Relaxed structures from a DFT study of these cases:
- an O vacancy with added 2 F near the interface of amorphous HfO2 on amorphous InGa3Zn2O8
- an O vacancy near the interface of amorphous HfO2 on amorphous InGa3Zn2O8

They can include metastable forms and reference structures, such as a clean host or a free molecule. Learned potentials proposed many of the starting structures, and made any amorphous part.

A periodic cell (F2Ga30Hf40In10O159Zn20), relaxed in r2SCAN:
261
Lattice="11 0 0 0 11 0 0 0 25.96" pbc="T T T"
O 6.287 8.369 0.013
Ga 0.851 4.83 0.205
O 0.618 1.323 0.38
Ga 1.81 9.337 0.551
O 4.51 5.73 0.731
O 4.278 10.984 0.67
O 0.529 8.035 0.823
O 3.453 8.442 0.906
Zn 4.767 1.882 0.998
O 10.263 5.816 0.964
In 9.725 2.428 1.092
O 7.685 9.95 1.33
Zn 7.276 0.842 1.718
O 1.825 5.496 1.687
O 7.175 5.847 1.714
Zn 7.073 7.954 1.791
In 9.78 9.803 1.828
O 1.038 10.352 1.937
Ga 1.397 1.284 2.126
O 6.218 2.61 2.147
Zn 5.709 4.563 2.094
Ga 4.498 9.759 2.092
O 3.151 2.018 2.181
Ga 0.506 6.765 2.279
O 9.027 7.771 2.333
O 0.584 3.027 2.382
O 9.335 0.849 2.472
Ga 8.891 5.595 2.534
In 3.467 6.755 2.45
O 8.892 3.709 2.561
Zn 2.626 3.83 2.704
O 5.228 8.066 2.861
O 5.765 0.047 2.987
O 1.712 7.847 3.16
O 4.235 4.891 3.376
O 3.343 10.154 3.48
Zn 7.551 2.849 3.634
O 10.585 5.792 3.571
Zn 4.051 0.999 3.706
Ga 1.504 9.654 3.731
Ga 0.161 4.062 3.888
O 10.301 9.632 3.986
O 1.171 0.751 4.061
O 8.166 6.041 4.29
In 10.082 0.79 4.502
In 9.054 7.94 4.49
Ga 6.741 10.642 4.472
O 1.895 4.259 4.571
Ga 5.441 7.869 4.715
O 7.096 8.876 4.695
O 8.014 0.972 4.932
O 3.472 6.891 4.875
O 10.234 2.96 5.034
O 6.599 3.549 5.103
Ga 3.464 5.041 5.165
O 3.685 1.977 5.26
Ga 7.212 5.18 5.557
O 1.619 9.317 5.593
O 5.89 6.426 5.724
O 5.866 0.239 5.978
In 1.902 1.255 6.008
Ga 2.754 8.017 6.12
Zn 5.062 2.893 6.18
O 4.569 8.689 6.34
O 10.812 0.329 6.547
O 9.736 7.895 6.452
Zn 0.006 9.319 6.67
Ga 7.454 1.11 6.765
Ga 10.435 3.396 6.804
O 4.072 4.522 6.843
Ga 4.735 10.377 7.113
O 1.051 2.654 7.313
O 10.532 5.143 7.295
O 7.94 5.181 7.277
O 3.029 0.029 7.384
Zn 5.657 7.233 7.416
O 6.314 2.32 7.58
O 9.084 2.311 7.573
Ga 9.118 6.612 7.62
O 2.029 7.422 7.701
O 8.313 10.753 7.774
Ga 9.93 0.623 8.206
O 7.409 7.644 8.222
Zn 0.929 5.875 8.276
O 0.379 9.833 8.648
O 5.778 10.397 8.613
In 7.691 3.603 8.692
Ga 4.208 4.668 8.776
Ga 7.447 9.416 8.845
O 4.547 6.66 8.884
Ga 2.187 10.345 8.882
Zn 1.773 2.663 9.015
O 3.771 2.869 9.144
Zn 5.468 1.543 9.183
O 10.205 6.905 9.206
Ga 2.851 7.394 9.434
O 3.461 9.182 9.527
O 6.008 4.625 9.577
O 2.376 5.466 9.592
O 1.947 0.777 9.965
O 9.911 1.017 10.038
Ga 10.715 8.697 10.004
O 7.17 2.063 10.111
O 8.943 9.342 10.117
In 6.331 6.636 10.187
O 8.864 4.163 10.459
O 6.425 8.827 10.475
O 1.344 7.854 10.584
Ga 4.862 9.887 10.636
Ga 9.566 5.875 10.679
O 4.838 0.707 10.774
O 1.161 3.146 10.765
Ga 8.307 0.933 11.011
Zn 0.491 0.451 11.139
In 3.317 2.006 11.197
O 8.159 6.866 11.178
Ga 1.87 4.821 11.409
Zn 7.239 3.479 11.602
O 3.563 4.032 11.694
O 10.995 5.325 11.671
Ga 7.954 8.813 11.676
O 0.078 9.614 11.841
O 5.099 6.66 11.87
In 10.291 3.145 12.011
O 7.691 10.685 12.209
O 4.469 9.34 12.332
O 8.374 2.094 12.509
Ga 1.139 8.053 12.475
Ga 4.766 5.045 12.553
O 0.01 1.3 12.823
O 2.114 6.336 12.803
O 2.851 0.952 12.93
O 6.246 4.104 13.045
Zn 5.684 8.072 13.152
O 1.293 3.734 13.336
O 10.584 7.415 13.37
O 7.585 8.254 13.365
Zn 10.369 10.416 13.458
Zn 3.453 10.203 13.605
O 9.702 4.216 13.782
Hf 0.248 5.532 13.853
O 2.093 8.628 14.044
Hf 7.428 0.822 14.088
Hf 1.599 1.957 14.091
O 4.285 5.253 14.388
Zn 8.933 7.484 14.502
O 5.765 2.043 14.75
Hf 3.177 6.94 14.689
O 8.924 10.691 14.738
O 4.898 7.983 14.918
O 0.516 10.765 15.035
Hf 5.677 4.028 15.143
O 6.109 10.599 15.226
O 8.499 2.155 15.337
O 1.656 5.685 15.347
O 3.091 2.486 15.475
O 3.285 10.576 15.5
O 7.271 5.083 15.634
O 10.066 5.971 15.588
O 0.48 2.138 15.775
Hf 9.087 4.139 15.779
Hf 9.959 0.864 16.105
Hf 4.602 0.954 16.063
O 7.978 7.915 16.12
Hf 1.556 9.458 16.142
Hf 6.172 8.827 16.388
O 2.708 7.675 16.587
O 0.005 8.104 16.678
O 10.957 4.105 17.006
Hf 1.847 2.992 17.139
O 5.377 3.942 17.149
Hf 0.675 6.189 17.06
O 5.467 7.107 17.411
O 10.158 10.392 17.491
O 5.942 1.072 17.584
O 8.488 4.327 17.699
Hf 9.175 8.512 17.708
O 3.488 1.816 17.855
O 9.508 1.82 17.892
Hf 6.867 5.671 17.925
O 7.505 9.68 17.869
O 2.141 10.106 17.881
O 2.162 4.823 17.996
O 4.96 9.592 17.95
Hf 3.681 8.013 18.419
O 1.045 1.811 18.568
O 8.346 6.85 18.606
Hf 5.282 2.606 18.778
Hf 10.072 3.637 18.877
O 10.765 5.744 18.9
O 1.639 7.513 18.964
Hf 6.422 10.806 19.241
Hf 10.057 0.398 19.262
Hf 2.636 0.484 19.309
F 6.614 4.118 19.322
O 10.16 8.445 19.532
O 3.739 6.367 19.657
F 6.139 6.275 19.787
O 6.913 1.815 19.861
Hf 1.749 5.615 19.914
O 4.578 0.873 19.965
O 3.23 9.375 20.091
O 8.395 10.679 20.11
O 0.773 10.802 20.204
O 0.719 3.888 20.328
O 8.891 4.497 20.283
O 4.42 3.49 20.424
Hf 9.475 6.485 20.439
O 9.833 2.057 20.466
Hf 0.973 8.764 20.507
O 6.134 9.71 20.98
O 2.38 1.686 21.107
Hf 7.594 3.174 21.243
Hf 4.69 5.414 21.264
O 0.403 6.793 21.265
O 8.063 7.664 21.316
Hf 0.543 2.281 21.528
O 2.624 5.576 21.764
Hf 8.124 9.593 21.839
O 6.631 4.865 21.942
Hf 4.333 9.066 21.888
Hf 4.208 2.038 22.003
O 10.277 9.454 21.954
O 5.229 7.201 22.14
O 2.265 8.435 22.176
O 6.213 2.123 22.515
O 9.152 5.714 22.468
O 4.196 10.984 22.523
O 8.676 2.811 22.924
O 4.21 3.978 22.917
Hf 7.253 6.633 22.939
O 0.453 3.463 23.128
Hf 1.61 6.755 23.096
O 0.439 0.918 23.225
O 7.239 8.659 23.52
O 8.674 10.75 23.509
Hf 10.67 10.14 23.759
Hf 9.637 4.369 23.87
O 3.159 1.73 24.028
O 0.311 8.186 23.986
O 4.263 8.948 24.038
Hf 7.101 2.182 24.404
O 3.096 6.352 24.407
O 0.304 5.775 24.527
O 5.798 5.928 24.472
Hf 3.915 10.879 24.571
O 6.065 0.291 24.686
Hf 1.254 2.175 24.665
O 8.48 6.513 24.73
Hf 4.13 4.463 24.814
O 1.909 10.289 24.959
O 8.023 3.898 25.07
Hf 7.492 9.941 25.162
Hf 4.641 7.446 25.333
O 5.415 2.982 25.406
Hf 10.173 7.336 25.411
O 10.658 3.485 25.526
O 2.315 3.811 25.492
O 9.595 9.396 25.527
Zn 7.192 5.453 25.82
O 8.2 1.26 25.891

A periodic cell (F2Ga30Hf40In10O159Zn20), relaxed in r2SCAN:
261
Lattice="11 0 0 0 11 0 0 0 25.96" pbc="T T T"
O 6.308 8.4 0.013
Ga 0.883 4.823 0.191
O 0.7 1.33 0.375
Ga 1.841 9.348 0.56
O 4.537 5.717 0.733
O 4.284 10.979 0.697
O 10.305 5.814 0.944
O 0.519 8.083 0.864
O 3.472 8.435 0.91
Zn 4.829 1.865 1.021
In 9.805 2.442 1.1
O 7.746 9.955 1.322
Zn 7.348 0.841 1.726
O 1.857 5.507 1.671
O 7.203 5.839 1.703
Zn 7.109 7.961 1.778
In 9.835 9.791 1.818
O 1.097 10.369 1.948
Ga 1.454 1.286 2.135
Zn 5.758 4.551 2.109
Ga 4.53 9.755 2.111
O 3.204 2.026 2.197
O 6.282 2.599 2.155
Ga 0.538 6.764 2.278
O 9.042 7.755 2.339
O 0.63 3.033 2.373
O 9.39 0.853 2.469
Ga 8.916 5.608 2.535
In 3.494 6.757 2.462
O 8.944 3.719 2.562
Zn 2.66 3.838 2.703
O 5.257 8.062 2.86
O 5.798 0.043 2.981
O 1.742 7.847 3.16
O 4.269 4.901 3.378
O 3.382 10.142 3.509
Zn 7.615 2.841 3.649
O 10.612 5.796 3.563
Zn 4.079 0.99 3.728
Ga 1.534 9.655 3.739
Ga 0.178 4.062 3.882
O 10.331 9.624 3.97
O 1.198 0.755 4.069
O 8.191 6.038 4.293
In 10.103 0.777 4.504
In 9.073 7.943 4.49
Ga 6.762 10.641 4.474
O 1.914 4.275 4.555
Ga 5.457 7.881 4.721
O 7.114 8.877 4.697
O 8.027 0.977 4.928
O 3.485 6.904 4.882
O 10.252 2.955 5.023
O 6.614 3.552 5.087
Ga 3.477 5.055 5.163
O 3.689 1.973 5.271
Ga 7.217 5.184 5.547
O 1.628 9.322 5.598
O 5.896 6.428 5.717
O 5.868 0.232 5.972
In 1.909 1.248 6.026
Ga 2.769 8.031 6.131
Zn 5.067 2.908 6.162
O 4.583 8.694 6.353
O 10.812 0.317 6.547
O 9.736 7.902 6.456
Zn 0.027 9.306 6.695
Ga 7.439 1.116 6.766
Ga 10.434 3.398 6.797
O 4.076 4.531 6.838
Ga 4.744 10.386 7.129
O 1.045 2.653 7.311
O 7.92 5.193 7.276
O 10.517 5.15 7.27
O 3.031 0.019 7.404
Zn 5.65 7.217 7.418
O 9.066 2.313 7.544
O 6.285 2.322 7.571
Ga 9.09 6.628 7.619
O 2.018 7.455 7.707
O 8.292 10.743 7.757
Ga 9.903 0.62 8.184
O 7.386 7.655 8.227
Zn 0.902 5.901 8.251
O 5.763 10.431 8.642
In 7.668 3.603 8.665
O 0.38 9.826 8.662
Ga 4.182 4.673 8.77
O 4.517 6.662 8.879
Ga 7.419 9.426 8.86
Ga 2.187 10.348 8.911
Zn 1.751 2.661 9.026
Zn 5.394 1.583 9.201
O 3.738 2.893 9.173
O 10.17 6.901 9.202
Ga 2.827 7.41 9.452
O 5.986 4.632 9.577
O 2.338 5.485 9.569
O 3.449 9.192 9.599
O 1.921 0.79 9.973
O 9.87 0.996 10.005
Ga 10.692 8.691 10.01
O 7.144 2.043 10.06
O 8.915 9.313 10.12
In 6.274 6.645 10.205
O 8.832 4.159 10.431
O 6.379 8.825 10.491
O 1.315 7.857 10.596
O 1.077 3.174 10.743
Ga 9.507 5.873 10.665
Ga 4.846 9.929 10.7
O 4.76 0.754 10.806
Ga 8.28 0.932 10.991
Zn 0.45 0.429 11.11
O 8.103 6.857 11.197
In 3.219 2.022 11.293
Ga 1.781 4.853 11.351
Zn 7.16 3.465 11.52
O 3.444 4.061 11.72
O 10.951 5.386 11.656
Ga 7.921 8.786 11.686
O 4.994 6.746 11.864
O 0.032 9.591 11.863
In 10.211 3.154 12.019
O 7.631 10.654 12.143
O 4.515 9.489 12.446
O 8.249 2.085 12.496
Ga 4.632 5.128 12.531
Ga 1.093 8.059 12.506
O 10.848 1.251 12.724
O 2.069 6.356 12.799
O 6.137 4.152 12.893
O 2.622 1.004 12.997
Zn 5.636 8.108 13.192
O 1.094 3.689 13.346
O 10.535 7.43 13.445
O 7.55 8.251 13.405
Zn 10.297 10.447 13.45
Zn 3.352 10.3 13.649
O 9.486 4.343 13.672
Hf 0.193 5.52 13.831
Hf 7.24 0.751 13.989
O 2.057 8.678 14.061
Hf 1.296 1.907 14.217
O 5.481 1.914 14.386
O 4.266 5.258 14.397
Zn 8.875 7.415 14.515
Hf 3.148 6.987 14.714
O 8.799 10.61 14.671
Hf 5.658 3.891 14.923
O 4.929 7.96 14.984
O 0.471 10.966 15.115
O 10.587 2.371 15.303
O 1.621 5.768 15.293
O 6.045 10.599 15.274
O 8.052 2.042 15.372
O 7.222 4.902 15.578
O 10.062 5.773 15.621
O 3.223 10.633 15.576
O 2.557 2.431 15.683
Hf 9.169 3.859 15.662
Hf 9.687 0.795 16.075
Hf 4.599 1.039 16.075
Hf 1.528 9.544 16.234
O 7.928 7.633 16.26
Hf 6.156 8.877 16.43
O 2.73 7.775 16.598
O 4.955 3.258 16.686
O 10.97 8.056 16.671
Hf 0.622 6.109 17.019
O 0.195 3.933 17.138
Hf 7.219 5.923 17.427
Hf 2.096 3.104 17.508
O 5.527 7.118 17.506
O 10.298 10.372 17.459
O 6.008 1.062 17.576
O 8.635 4.39 17.582
O 7.62 9.756 17.743
Hf 9.274 8.532 17.783
O 3.536 1.506 17.852
O 9.505 1.801 17.871
O 2.229 5.173 17.891
O 5.019 9.589 17.971
O 2.138 10 18.01
Hf 3.744 7.996 18.438
O 1.103 1.686 18.614
F 6.161 4.625 18.636
Hf 5.28 2.642 18.705
O 8.345 6.92 18.739
Hf 10.058 3.613 18.88
O 10.774 5.777 18.913
O 1.775 7.555 19.12
Hf 10.267 0.426 19.218
F 3.371 3.55 19.175
Hf 6.587 10.921 19.203
Hf 2.784 0.39 19.381
O 10.246 8.498 19.547
O 7.084 2.005 19.655
O 3.975 6.357 19.742
Hf 1.834 5.639 19.892
O 4.75 0.954 20.007
O 3.392 9.414 20.136
O 8.525 10.734 20.061
O 0.79 3.888 20.215
O 8.814 4.495 20.258
O 0.902 10.834 20.345
O 9.987 2.045 20.426
Hf 9.517 6.45 20.488
Hf 1.041 8.783 20.584
O 5.255 3.455 20.698
O 6.248 9.769 20.923
O 2.568 1.757 21.093
Hf 7.423 3.251 21.237
O 0.456 6.78 21.289
O 8.159 7.711 21.345
Hf 4.706 5.384 21.407
Hf 0.69 2.257 21.46
O 2.652 5.509 21.77
Hf 8.211 9.662 21.812
O 6.719 5.061 21.929
Hf 4.475 9.077 21.887
Hf 4.372 1.994 22.044
O 10.352 9.447 21.981
O 5.331 7.212 22.091
O 2.373 8.404 22.178
O 9.221 5.76 22.534
O 6.34 2.01 22.598
O 4.321 10.978 22.556
O 8.678 2.845 22.853
O 4.256 3.948 22.961
Hf 7.322 6.737 22.987
O 0.546 3.442 23.065
Hf 1.661 6.747 23.1
O 0.535 0.919 23.197
O 7.193 8.781 23.454
O 8.755 10.774 23.512
Hf 9.737 4.284 23.774
Hf 10.754 10.155 23.776
O 0.407 8.195 24.002
O 4.312 8.93 24.041
O 3.254 1.704 24.069
O 3.161 6.333 24.39
Hf 7.194 2.211 24.456
O 0.348 5.771 24.515
O 5.843 5.951 24.474
Hf 3.985 10.855 24.605
Hf 1.339 2.156 24.653
O 6.128 0.311 24.78
O 8.446 6.76 24.794
Hf 4.186 4.463 24.873
O 8.117 3.969 25.027
O 1.955 10.29 24.959
Hf 7.558 9.945 25.149
O 5.5 3.006 25.443
Hf 10.236 7.338 25.402
Hf 4.675 7.449 25.356
O 10.72 3.462 25.482
O 2.365 3.81 25.496
O 9.671 9.428 25.52
Zn 7.277 5.497 25.8
O 8.301 1.298 25.904

A periodic cell (F2Ga30Hf40In10O159Zn20), relaxed in r2SCAN:
261
Lattice="11 0 0 0 11 0 0 0 25.96" pbc="T T T"
O 6.255 8.437 0.011
Ga 0.887 4.839 0.161
O 0.677 1.33 0.367
Ga 1.829 9.368 0.528
O 4.252 10.975 0.647
O 4.499 5.735 0.739
O 0.507 8.093 0.847
O 10.301 5.822 0.933
O 3.449 8.436 0.872
Zn 4.795 1.852 0.969
In 9.788 2.439 1.088
O 7.739 9.932 1.343
Zn 7.331 0.829 1.742
O 1.836 5.49 1.665
O 7.181 5.846 1.738
Zn 7.084 7.95 1.758
In 9.828 9.781 1.82
O 1.08 10.365 1.94
Ga 1.437 1.278 2.127
O 6.236 2.609 2.12
Zn 5.694 4.565 2.055
Ga 4.507 9.751 2.062
O 3.184 2.02 2.179
Ga 0.522 6.76 2.262
O 9.034 7.739 2.347
O 0.608 3.01 2.384
In 3.479 6.751 2.423
O 9.372 0.851 2.462
O 8.92 3.721 2.538
Ga 8.908 5.613 2.543
Zn 2.643 3.833 2.691
O 5.228 8.06 2.849
O 5.788 0.04 2.966
O 1.732 7.836 3.148
O 4.246 4.889 3.378
O 3.373 10.14 3.478
Zn 7.555 2.887 3.594
O 10.612 5.781 3.555
Zn 4.072 0.99 3.694
Ga 1.535 9.642 3.728
Ga 0.174 4.051 3.882
O 10.313 9.618 3.978
O 1.187 0.735 4.071
O 8.207 6.017 4.319
In 10.091 0.776 4.496
In 9.048 7.941 4.494
Ga 6.741 10.618 4.464
O 1.907 4.242 4.567
Ga 5.423 7.853 4.706
O 7.084 8.853 4.696
O 8.025 0.927 4.941
O 3.47 6.883 4.885
O 10.237 2.948 5.023
O 6.621 3.525 5.099
Ga 3.472 5.033 5.16
O 3.698 1.943 5.264
Ga 7.21 5.166 5.552
O 1.619 9.298 5.594
O 5.888 6.41 5.714
O 5.864 0.202 5.979
In 1.911 1.233 6.012
Ga 2.749 8 6.136
Zn 5.068 2.881 6.161
O 4.564 8.664 6.358
O 9.717 7.89 6.464
O 10.805 0.311 6.558
Zn 0.003 9.305 6.67
Ga 7.445 1.076 6.759
Ga 10.435 3.378 6.793
O 4.08 4.505 6.843
Ga 4.732 10.353 7.12
O 1.059 2.649 7.295
O 10.511 5.125 7.296
O 7.91 5.175 7.287
O 3.024 -0.001 7.4
Zn 5.645 7.202 7.413
O 6.3 2.292 7.57
O 9.082 2.293 7.565
Ga 9.097 6.598 7.62
O 2.015 7.412 7.718
O 8.292 10.728 7.797
Ga 9.909 0.602 8.209
Zn 0.908 5.86 8.274
O 7.379 7.623 8.255
O 5.752 10.377 8.64
In 7.679 3.575 8.665
O 0.363 9.807 8.662
Ga 4.196 4.642 8.776
O 4.53 6.626 8.889
Ga 7.426 9.396 8.88
Ga 2.174 10.314 8.893
Zn 1.75 2.635 9.009
Zn 5.434 1.516 9.178
O 3.752 2.85 9.156
O 10.168 6.886 9.213
Ga 2.828 7.368 9.458
O 6.001 4.591 9.611
O 2.345 5.448 9.599
O 3.437 9.155 9.578
O 1.923 0.756 9.963
O 9.877 0.989 10.042
Ga 10.691 8.675 10.015
O 7.155 2.016 10.07
In 6.298 6.622 10.203
O 8.918 9.299 10.155
O 8.83 4.149 10.445
O 6.403 8.812 10.519
O 1.307 7.828 10.604
O 1.101 3.122 10.741
Ga 9.521 5.865 10.677
Ga 4.842 9.881 10.672
O 4.817 0.707 10.802
Ga 8.275 0.905 11.018
Zn 0.465 0.424 11.136
In 3.273 1.985 11.214
O 8.115 6.836 11.229
Ga 1.811 4.782 11.399
Zn 7.129 3.462 11.508
O 3.506 4.013 11.705
O 10.952 5.31 11.663
Ga 7.933 8.766 11.732
O 5.032 6.682 11.87
O 0.052 9.597 11.873
In 10.206 3.14 11.982
O 7.694 10.644 12.228
O 4.478 9.385 12.392
O 8.242 2.096 12.501
Ga 1.085 8.025 12.499
Ga 4.662 5.077 12.561
O 10.862 1.276 12.779
O 2.079 6.316 12.826
O 2.702 0.915 12.905
O 6.188 4.139 12.964
Zn 5.635 8.059 13.183
O 1.227 3.689 13.304
O 10.521 7.379 13.384
O 7.55 8.217 13.449
Zn 10.284 10.401 13.457
Zn 3.374 10.208 13.621
O 9.65 4.197 13.781
Hf 0.214 5.506 13.833
Hf 7.334 0.824 14.065
Hf 1.429 1.891 14.081
O 2.03 8.622 14.069
O 4.282 5.257 14.424
Zn 8.793 7.268 14.561
O 5.608 2.052 14.717
O 8.848 10.682 14.736
Hf 3.121 6.952 14.755
Hf 5.768 4.045 15.029
O 4.873 7.968 14.965
O 0.509 10.905 15.037
O 6.035 10.641 15.217
O 8.326 2.133 15.336
O 1.599 5.659 15.346
O 2.855 2.335 15.521
O 7.392 5.104 15.467
O 3.237 10.54 15.525
O 0.137 2.366 15.643
O 10.027 5.925 15.591
Hf 9.181 3.994 15.796
Hf 9.861 0.866 16.085
Hf 4.524 0.964 16.108
Hf 1.488 9.497 16.182
O 7.806 7.664 16.303
Hf 6.108 8.923 16.401
O 2.613 7.721 16.608
O 10.907 8.113 16.695
Hf 0.598 6.197 17.046
Hf 1.718 3.038 17.113
O 5.516 4.143 17.052
O 10.863 4.135 17.127
O 10.201 10.411 17.447
O 5.934 1.313 17.542
Hf 6.99 5.911 17.505
O 5.397 7.309 17.535
O 8.381 4.375 17.677
Hf 9.145 8.548 17.778
O 7.511 9.803 17.773
O 4.912 9.897 17.825
O 9.459 1.849 17.861
O 3.507 2.063 17.916
O 2.04 4.91 17.898
O 2.122 10.134 17.907
O 1.026 1.732 18.439
Hf 3.704 8.288 18.492
Hf 5.31 2.891 18.71
O 8.27 6.937 18.732
Hf 9.898 3.662 18.944
O 10.701 5.828 18.934
O 1.813 7.503 19.122
Hf 6.486 0.048 19.185
Hf 10.13 0.43 19.222
Hf 2.704 0.589 19.315
F 6.162 5.194 19.303
O 10.201 8.576 19.512
O 7.071 2.125 19.606
F 3.653 4.783 19.586
O 4.694 1.022 19.93
Hf 1.679 5.556 19.909
O 4.372 7.386 20.137
O 3.172 9.67 20.097
O 8.413 10.803 20.071
O 0.632 3.895 20.286
O 8.756 4.548 20.331
O 0.822 10.965 20.299
O 9.911 2.061 20.416
Hf 9.442 6.509 20.514
Hf 1.013 8.85 20.543
O 5.235 3.412 20.723
O 6.181 9.814 20.879
O 2.511 1.915 20.985
Hf 7.36 3.278 21.289
Hf 4.76 5.504 21.259
O 0.391 6.827 21.281
O 8.082 7.736 21.362
Hf 0.605 2.209 21.486
O 2.695 5.74 21.668
Hf 4.412 8.955 21.743
Hf 8.128 9.689 21.814
O 10.303 9.501 21.939
Hf 4.319 1.989 22.021
O 6.672 5.053 22.003
O 2.295 8.483 22.137
O 5.332 7.176 22.362
O 4.232 10.955 22.458
O 6.291 2.003 22.6
O 9.19 5.79 22.569
O 8.646 2.852 22.865
O 4.195 4.025 22.878
O 0.513 3.432 23.069
Hf 7.285 6.742 23.06
Hf 1.637 6.805 23.075
O 0.514 0.92 23.183
O 7.223 8.793 23.491
O 8.717 10.814 23.501
Hf 9.718 4.295 23.786
Hf 10.706 10.165 23.756
O 3.232 1.723 23.995
O 0.358 8.217 23.972
O 4.265 8.926 23.979
O 3.115 6.342 24.382
Hf 7.169 2.192 24.452
O 0.332 5.786 24.492
Hf 3.968 10.836 24.507
O 5.848 5.901 24.56
O 6.091 0.306 24.741
Hf 1.333 2.161 24.652
Hf 4.175 4.47 24.787
O 8.414 6.748 24.86
O 1.923 10.313 24.926
O 8.125 3.932 25.061
Hf 7.537 9.968 25.171
Hf 4.654 7.452 25.299
O 5.469 2.998 25.395
Hf 10.216 7.347 25.395
O 10.718 3.469 25.483
O 2.358 3.807 25.47
O 9.647 9.438 25.509
O 8.257 1.259 25.91
Zn 7.279 5.443 25.851
